Relaxed crystal structures

Cs2LiFe(CN)6 (Fm-3m), relaxed in r2SCAN:
{"group": "Fm-3m", "cell": {"a": 10.53}, "sites": [["Cs", "8c", 0.25, 0.25, 0.25], ["Li", "4a", 0, 0, 0], ["Fe", "4b", 0.5, 0.5, 0.5], ["C", "24e", 0.3188, 0, 0], ["N", "24e", 0.2084, 0, 0]]}

Cs2ZrMo(CN)6 (Fm-3m), relaxed in r2SCAN:
{"group": "Fm-3m", "cell": {"a": 10.861}, "sites": [["Cs", "8c", 0.25, 0.25, 0.25], ["Zr", "4a", 0, 0, 0], ["Mo", "4b", 0.5, 0.5, 0.5], ["C", "24e", 0.3092, 0, 0], ["N", "24e", 0.1998, 0, 0]]}

Cs2LuRe(CN)6 (Fm-3m), no spin, relaxed in r2SCAN:
{"group": "Fm-3m", "cell": {"a": 10.954}, "sites": [["Cs", "8c", 0.25, 0.25, 0.25], ["Lu", "4a", 0, 0, 0], ["Re", "4b", 0.5, 0.5, 0.5], ["C", "24e", 0.3147, 0, 0], ["N", "24e", 0.207, 0, 0]]}

Cs2ScRe(CN)6 (Fm-3m), no spin, relaxed in r2SCAN:
{"group": "Fm-3m", "cell": {"a": 10.76}, "sites": [["Cs", "8c", 0.25, 0.25, 0.25], ["Sc", "4a", 0, 0, 0], ["Re", "4b", 0.5, 0.5, 0.5], ["C", "24e", 0.3112, 0, 0], ["N", "24e", 0.2016, 0, 0]]}

Cs2GdMn(CN)6 (Fm-3m), relaxed in r2SCAN:
{"group": "Fm-3m", "cell": {"a": 10.862}, "sites": [["Cs", "8c", 0.25, 0.25, 0.25], ["Gd", "4a", 0, 0, 0], ["Mn", "4b", 0.5, 0.5, 0.5], ["C", "24e", 0.3267, 0, 0], ["N", "24e", 0.2179, 0, 0]]}
